Relaxed structures from a DFT study of these cases:
- bis(cyclopentadienyl)ruthenium adsorbed on a full inhibitor layer of acetylacetone (enol) (bound by Hacac → C5H7O2* + ½ H2; 3.4 per nm²) on bare TiN(100)
- the reaction RuCp2 → C10H9Ru* + H* (by C-H scission, with the H going to the surface's N; RuCp2 = bis(cyclopentadienyl)ruthenium) at a full inhibitor layer of acetylacetone (enol) (bound by Hacac → C5H7O2* + ½ H2; 3.4 per nm²) on bare TiN(100)
- the reaction RuCp2 → C10H9Ru* + H* (by C-H scission, on the surface's metal atoms; RuCp2 = bis(cyclopentadienyl)ruthenium) at a full inhibitor layer of acetylacetone (enol) (bound by Hacac → C5H7O2* + ½ H2; 3.4 per nm²) on bare TiN(100)
- the reaction [C5H7O2]* + RuCp2 → C5H5* + [C5H7O2]Ru(C5H5)* (RuCp2 = bis(cyclopentadienyl)ruthenium) at a full inhibitor layer of acetylacetone (enol) (bound by Hacac → C5H7O2* + ½ H2; 3.4 per nm²) on bare TiN(100)
- bis(cyclopentadienyl)ruthenium adsorbed on a full inhibitor layer of acetylacetone (enol) (bound by Hacac → C5H7O2* + ½ H2; 3.4 per nm²), less one molecule per cell, on bare TiN(100)
- the reaction RuCp2 → C10H9Ru* + H* (by C-H scission, with the H going to the surface's N; RuCp2 = bis(cyclopentadienyl)ruthenium) at a full inhibitor layer of acetylacetone (enol) (bound by Hacac → C5H7O2* + ½ H2; 3.4 per nm²), less one molecule per cell, on bare TiN(100)
- the reaction [C5H7O2]* + RuCp2 → C5H5* + [C5H7O2]Ru(C5H5)* (RuCp2 = bis(cyclopentadienyl)ruthenium) at a full inhibitor layer of acetylacetone (enol) (bound by Hacac → C5H7O2* + ½ H2; 3.4 per nm²), less one molecule per cell, on bare TiN(100)

They can include metastable forms and reference structures, such as a clean host or a free molecule. Learned potentials proposed many of the starting structures, and made any amorphous part.

A slab (C35H45N80O10RuTi80), relaxed in r2SCAN+rVV10 with the first 80 atoms held:
251
Lattice="13.3585 0 0 0 13.3585 0 0 0 30" pbc="T T F"
N 0 0 6
N 6.679 0 6
Ti 4.676 0.668 6
Ti 11.355 0.668 6
N 2.672 1.336 6
N 9.351 1.336 6
Ti 0.668 2.004 6
Ti 7.347 2.004 6
N 5.343 2.672 6
N 12.023 2.672 6
Ti 3.34 3.34 6
Ti 10.019 3.34 6
N 1.336 4.008 6
N 8.015 4.008 6
Ti 6.011 4.676 6
Ti 12.691 4.676 6
N 4.008 5.343 6
N 10.687 5.343 6
Ti 2.004 6.011 6
Ti 8.683 6.011 6
N 0 6.679 6
N 6.679 6.679 6
Ti 4.676 7.347 6
Ti 11.355 7.347 6
N 2.672 8.015 6
N 9.351 8.015 6
Ti 0.668 8.683 6
Ti 7.347 8.683 6
N 5.343 9.351 6
N 12.023 9.351 6
Ti 3.34 10.019 6
Ti 10.019 10.019 6
N 1.336 10.687 6
N 8.015 10.687 6
Ti 6.011 11.355 6
Ti 12.691 11.355 6
N 4.008 12.023 6
N 10.687 12.023 6
Ti 2.004 12.691 6
Ti 8.683 12.691 6
Ti 0 0 8.112
Ti 6.679 0 8.112
N 4.676 0.668 8.112
N 11.355 0.668 8.112
Ti 2.672 1.336 8.112
Ti 9.351 1.336 8.112
N 0.668 2.004 8.112
N 7.347 2.004 8.112
Ti 5.343 2.672 8.112
Ti 12.023 2.672 8.112
N 3.34 3.34 8.112
N 10.019 3.34 8.112
Ti 1.336 4.008 8.112
Ti 8.015 4.008 8.112
N 6.011 4.676 8.112
N 12.691 4.676 8.112
Ti 4.008 5.343 8.112
Ti 10.687 5.343 8.112
N 2.004 6.011 8.112
N 8.683 6.011 8.112
Ti 0 6.679 8.112
Ti 6.679 6.679 8.112
N 4.676 7.347 8.112
N 11.355 7.347 8.112
Ti 2.672 8.015 8.112
Ti 9.351 8.015 8.112
N 0.668 8.683 8.112
N 7.347 8.683 8.112
Ti 5.343 9.351 8.112
Ti 12.023 9.351 8.112
N 3.34 10.019 8.112
N 10.019 10.019 8.112
Ti 1.336 10.687 8.112
Ti 8.015 10.687 8.112
N 6.011 11.355 8.112
N 12.691 11.355 8.112
Ti 4.008 12.023 8.112
Ti 10.687 12.023 8.112
N 2.004 12.691 8.112
N 8.683 12.691 8.112
N 0.002 0.006 10.236
N 6.678 0.002 10.245
Ti 4.646 0.659 10.217
Ti 11.32 0.652 10.214
Ti 0.699 2.015 10.232
Ti 7.377 2.011 10.234
N 5.346 2.674 10.239
N 12.026 2.67 10.235
Ti 3.31 3.342 10.226
Ti 9.992 3.331 10.223
Ti 6.044 4.692 10.231
Ti 12.726 4.686 10.223
N 4.006 5.345 10.244
N 10.69 5.339 10.237
Ti 1.982 6.025 10.241
Ti 8.661 5.991 10.214
Ti 11.373 7.345 10.222
Ti 4.657 7.358 10.243
N 9.355 8.012 10.238
Ti 0.695 8.666 10.23
Ti 7.339 8.655 10.224
N 5.336 9.35 10.248
N 12.027 9.35 10.235
Ti 3.321 10.026 10.236
Ti 10.013 10.046 10.21
N 1.333 10.689 10.25
N 8.005 10.683 10.242
Ti 5.991 11.355 10.238
Ti 12.693 11.351 10.218
Ti 2.038 12.686 10.218
Ti 8.706 12.691 10.222
N 2.674 1.338 10.255
N 9.351 1.332 10.255
N 1.337 4.015 10.272
N 8.014 4.002 10.271
N 6.668 6.679 10.254
N 13.356 6.684 10.263
N 2.674 8.018 10.284
N 4.012 12.017 10.265
N 10.693 12.02 10.252
Ti 0.004 0.001 12.21
Ti 5.356 2.674 12.212
Ti 12.027 2.67 12.208
Ti 4.004 5.362 12.221
Ti 10.689 5.35 12.21
Ti 9.345 8.015 12.22
Ti 5.344 9.344 12.241
Ti 12.018 9.353 12.215
Ti 6.682 13.35 12.225
N 4.704 0.671 12.314
N 11.386 0.669 12.307
N 10.039 3.342 12.328
N 3.355 3.354 12.33
N 5.991 4.655 12.335
N 12.667 4.667 12.33
N 2.016 6.021 12.333
N 8.711 6.016 12.315
N 11.329 7.357 12.349
N 0.643 8.699 12.314
N 3.346 10.02 12.311
N 10.017 10.001 12.32
Ti 8.012 10.668 12.252
N 12.686 11.362 12.298
N 1.993 12.712 12.281
N 8.666 12.672 12.32
Ti 2.665 1.343 12.385
Ti 9.347 1.326 12.382
N 0.653 1.995 12.366
N 7.332 1.984 12.361
Ti 1.333 4.015 12.424
Ti 8.031 4.004 12.431
Ti 6.69 6.678 12.382
Ti 13.357 6.679 12.404
N 4.67 7.35 12.365
N 7.351 8.686 12.354
Ti 1.324 10.703 12.38
N 6.024 11.351 12.362
Ti 4.01 12.032 12.413
Ti 10.693 12.02 12.39
Ti 2.64 8.046 12.487
O 2.909 1.217 14.348
O 1.297 10.857 14.291
O 9.612 1.093 14.355
O 1.256 4.075 14.445
O 6.764 6.422 14.35
O 13.26 6.619 14.384
O 10.802 11.868 14.4
O 8.1 3.935 14.452
O 2.446 8.198 14.486
O 4.018 11.927 14.464
H 8.695 11.437 14.641
H 11.895 2.895 14.78
H 5.104 3.105 14.83
H 10.24 3.433 15.09
H 4.092 5.705 15.109
C 8.279 10.526 15.052
H 6.101 10.953 15.097
C 10.54 1.308 15.194
C 3.832 1.424 15.204
H 3.429 3.521 15.202
C 6.179 5.916 15.346
H 4.586 7.367 15.305
C 11 2.717 15.395
H 10.088 9.259 15.379
C 6.906 10.29 15.353
C 4.24 2.842 15.458
C 12.773 6.182 15.469
H 10.864 7.101 15.499
C 9.023 9.384 15.487
C 11.171 12.292 15.54
C 7.586 3.907 15.617
C 0.651 4.002 15.561
C 1.398 10.82 15.55
C 4.268 12.382 15.618
H 0.815 1.883 15.744
C 4.791 6.357 15.653
C 2.041 8.402 15.677
C 11.166 0.284 15.915
C 4.428 0.394 15.92
H 7.696 1.788 15.854
H 0.308 12.617 15.891
C 6.805 9.02 15.99
H 12.338 10.565 16.02
H 2.031 12.803 15.99
C 6.722 4.88 16.12
C 13.131 4.971 16.067
H 2.171 6.302 16.132
C 11.754 7.065 16.135
C 8.113 8.455 16.067
H 12.145 8.084 16.202
C 1.637 9.628 16.231
C 1.213 12.13 16.256
C 0.901 2.765 16.383
H 11.324 2.895 16.419
H 5.899 8.568 16.354
H 4.239 10.39 16.411
C 7.837 2.684 16.461
H 4.575 2.99 16.485
H 8.358 7.483 16.467
C 11.638 11.248 16.506
H 4.561 6.24 16.71
C 2.059 7.249 16.65
H 4.957 0.645 16.833
H 11.737 0.561 16.795
H 8.87 2.665 16.815
H 1.924 2.769 16.766
H 10.765 10.668 16.811
C 4.393 11.409 16.758
H 12.679 4.756 17.026
H 6.23 4.659 17.058
H 11.465 6.713 17.125
H 0.219 2.688 17.229
H 1.137 7.229 17.231
Ru 8.04 10.307 17.227
H 5.382 11.488 17.21
H 7.181 2.659 17.331
H 1.524 9.644 17.31
H 1.167 12.027 17.34
H 2.878 7.376 17.364
H 12.096 11.676 17.396
H 3.652 11.64 17.526
H 9.626 12.635 18.021
H 6.96 12.844 18.22
C 8.967 11.885 18.43
C 7.547 11.992 18.528
H 10.353 10.232 19.033
C 9.347 10.614 18.956
C 7.051 10.787 19.112
H 6.017 10.558 19.321
C 8.164 9.934 19.374
H 8.119 8.951 19.816

A slab (C35H45N80O10RuTi80), relaxed in r2SCAN+rVV10 with the first 80 atoms held:
251
Lattice="13.3585 0 0 0 13.3585 0 0 0 30" pbc="T T F"
N 0 0 6
N 6.679 0 6
Ti 4.676 0.668 6
Ti 11.355 0.668 6
N 2.672 1.336 6
N 9.351 1.336 6
Ti 0.668 2.004 6
Ti 7.347 2.004 6
N 5.343 2.672 6
N 12.023 2.672 6
Ti 3.34 3.34 6
Ti 10.019 3.34 6
N 1.336 4.008 6
N 8.015 4.008 6
Ti 6.011 4.676 6
Ti 12.691 4.676 6
N 4.008 5.343 6
N 10.687 5.343 6
Ti 2.004 6.011 6
Ti 8.683 6.011 6
N 0 6.679 6
N 6.679 6.679 6
Ti 4.676 7.347 6
Ti 11.355 7.347 6
N 2.672 8.015 6
N 9.351 8.015 6
Ti 0.668 8.683 6
Ti 7.347 8.683 6
N 5.343 9.351 6
N 12.023 9.351 6
Ti 3.34 10.019 6
Ti 10.019 10.019 6
N 1.336 10.687 6
N 8.015 10.687 6
Ti 6.011 11.355 6
Ti 12.691 11.355 6
N 4.008 12.023 6
N 10.687 12.023 6
Ti 2.004 12.691 6
Ti 8.683 12.691 6
Ti 0 0 8.112
Ti 6.679 0 8.112
N 4.676 0.668 8.112
N 11.355 0.668 8.112
Ti 2.672 1.336 8.112
Ti 9.351 1.336 8.112
N 0.668 2.004 8.112
N 7.347 2.004 8.112
Ti 5.343 2.672 8.112
Ti 12.023 2.672 8.112
N 3.34 3.34 8.112
N 10.019 3.34 8.112
Ti 1.336 4.008 8.112
Ti 8.015 4.008 8.112
N 6.011 4.676 8.112
N 12.691 4.676 8.112
Ti 4.008 5.343 8.112
Ti 10.687 5.343 8.112
N 2.004 6.011 8.112
N 8.683 6.011 8.112
Ti 0 6.679 8.112
Ti 6.679 6.679 8.112
N 4.676 7.347 8.112
N 11.355 7.347 8.112
Ti 2.672 8.015 8.112
Ti 9.351 8.015 8.112
N 0.668 8.683 8.112
N 7.347 8.683 8.112
Ti 5.343 9.351 8.112
Ti 12.023 9.351 8.112
N 3.34 10.019 8.112
N 10.019 10.019 8.112
Ti 1.336 10.687 8.112
Ti 8.015 10.687 8.112
N 6.011 11.355 8.112
N 12.691 11.355 8.112
Ti 4.008 12.023 8.112
Ti 10.687 12.023 8.112
N 2.004 12.691 8.112
N 8.683 12.691 8.112
N 6.676 0.002 10.232
Ti 4.638 0.656 10.217
Ti 11.323 0.653 10.223
Ti 0.698 1.997 10.219
Ti 7.374 2.009 10.224
N 5.338 2.672 10.233
N 12.022 2.668 10.239
Ti 3.304 3.329 10.224
Ti 9.984 3.334 10.239
N 1.333 4.005 10.247
Ti 6.049 4.691 10.216
Ti 12.719 4.688 10.217
N 4.004 5.338 10.234
Ti 1.972 6.016 10.211
Ti 8.676 6.033 10.22
Ti 4.668 7.355 10.215
Ti 11.35 7.357 10.244
N 2.674 8.014 10.247
Ti 0.688 8.671 10.233
Ti 7.381 8.65 10.214
N 5.342 9.354 10.233
N 12.034 9.353 10.246
Ti 3.307 10.039 10.225
Ti 10.022 10.021 10.216
N 8.011 10.693 10.236
Ti 12.709 11.345 10.238
Ti 5.991 11.359 10.215
Ti 2.025 12.677 10.239
Ti 8.708 12.71 10.205
N 0 13.356 10.242
N 2.67 1.328 10.268
N 9.353 1.339 10.266
N 8.017 4.019 10.263
N 10.691 5.342 10.253
N 6.674 6.684 10.254
N 13.352 6.687 10.271
N 9.362 8.017 10.255
N 1.332 10.683 10.281
N 4.009 12.019 10.259
N 10.698 12.018 10.251
Ti 6.682 0.008 12.207
Ti 5.318 2.668 12.203
Ti 12.018 2.651 12.208
Ti 3.994 5.327 12.208
Ti 10.769 5.329 12.226
Ti 5.34 9.371 12.209
Ti 12.043 9.365 12.242
Ti 8.007 10.701 12.218
Ti -0.001 13.337 12.218
N 4.694 0.674 12.322
N 11.377 0.682 12.34
N 0.654 1.98 12.323
N 5.975 4.672 12.299
N 12.675 4.661 12.328
N 2.013 5.991 12.28
N 4.674 7.347 12.318
N 0.661 8.683 12.315
N 7.345 8.712 12.304
N 3.363 10.011 12.308
N 10.025 10.04 12.318
N 6.036 11.348 12.344
N 1.992 12.683 12.327
N 8.657 12.685 12.302
Ti 2.674 1.328 12.419
Ti 9.355 1.317 12.424
N 7.322 1.993 12.352
N 3.355 3.344 12.358
N 10.036 3.353 12.359
Ti 7.977 3.913 12.363
Ti 1.334 3.998 12.373
N 8.718 6.026 12.436
Ti 0.018 6.68 12.43
Ti 6.59 6.728 12.357
N 11.354 7.356 12.358
Ti 2.689 7.996 12.377
N 12.702 11.354 12.362
Ti 4.016 12.026 12.397
Ti 10.672 12.018 12.378
Ti 9.395 8.123 12.454
Ti 1.368 10.662 12.482
H 8.614 6.047 13.464
O 1.137 4.065 14.328
O 6.639 6.853 14.342
O 2.685 7.867 14.297
O 10.568 12.181 14.345
O 2.781 1.258 14.441
O 9.3 1.346 14.431
O 7.74 4.286 14.356
O 4.121 12.066 14.374
O 13.336 6.707 14.458
O 1.56 10.542 14.469
C 9.413 8.499 14.624
H 5.5 2.418 14.83
H 12.325 2.203 14.914
H 11.605 8.475 15.043
H 7.343 9.184 15.073
H 0.641 1.75 15.235
H 7.177 1.98 15.152
C 0.269 3.863 15.237
C 6.779 4.087 15.169
H 13.215 12.579 15.244
C 10.623 8.841 15.319
C 8.39 9.218 15.334
C 6.384 2.669 15.432
H 6.517 11.511 15.442
C 4.64 12.508 15.443
C 11.12 12.629 15.387
C 3.408 1.333 15.545
C 13.213 2.449 15.515
C 6.159 6.469 15.451
H 12.512 10.998 15.498
C 9.842 1.383 15.583
C 13.165 6.273 15.637
C 2.619 7.942 15.556
H 3.213 3.449 15.747
H 9.814 3.507 15.72
C 1.995 10.369 15.655
C 6.088 5.117 15.819
H 4.986 8.216 15.756
C 12.428 12.042 15.788
H 3.648 6.112 15.906
C 4.306 0.372 16.032
C 13.086 4.905 15.979
C 10.647 0.374 16.111
H 1.931 6.001 16.101
C 5.651 11.616 16.104
H 1.864 12.475 16.069
C 2.422 9.156 16.217
H 5.226 10.616 16.228
C 2.785 6.65 16.298
C 5.647 7.565 16.331
C 3.16 2.561 16.381
C 9.669 2.648 16.377
C 10.355 9.749 16.396
C 8.95 9.992 16.4
H 6.078 2.521 16.467
H 0.191 8.197 16.463
H 12.909 2.312 16.554
H 6.509 8.157 16.644
C 1.977 11.538 16.606
H 5.487 4.853 16.682
C 13.038 7.278 16.741
H 2.147 2.533 16.791
H 8.65 2.717 16.765
H 8.37 5.128 16.802
H 12.672 4.655 16.948
H 11.986 7.517 16.899
Ru 9.36 7.915 16.853
H 12.617 12.178 16.851
H 4.779 0.592 16.979
H 11.129 0.58 17.058
H 11.07 10.17 17.086
H 8.42 10.648 17.076
H 5.989 11.996 17.067
H 3.86 2.644 17.21
H 10.355 2.7 17.221
H 10.968 5.508 17.246
H 5.13 7.202 17.214
H 2.899 11.569 17.187
H 2.566 9.159 17.292
H 1.158 11.425 17.319
H 2.881 6.788 17.374
C 8.79 5.861 17.466
C 10.174 6.067 17.709
H 0.091 6.89 17.673
C 8.064 6.801 18.252
H 6.994 6.876 18.326
C 10.311 7.135 18.647
H 11.236 7.527 19.041
C 9.002 7.594 18.977
H 8.764 8.386 19.67
